Relaxed surfaces of Ti3C2Ag3 (R-3m)

Miller indices refer to the conventional cell with roughly a = 3.0 Å, c = 41.8 Å. A slab's termination, or an adsorbate's site, needn't be the most stable one. Unless it was free, the lattice is the bulk crystal's, which may come from another functional.

A (0001) slab (3 Ag, 2 C and 3 Ti atoms), relaxed in r2SCAN with the first 3 atoms held:
8
Lattice="3.062 0 0 -1.531 2.6518 0 0 0 26.307" pbc="T T F"
Ti 0 0 12.015
C 1.531 0.884 13.316
Ti 0 1.768 14.376
Ag 0 0 7.403
Ti 1.531 0.884 9.661
C 0 1.768 10.712
Ag 0 0 16.676
Ag 1.531 0.884 18.941
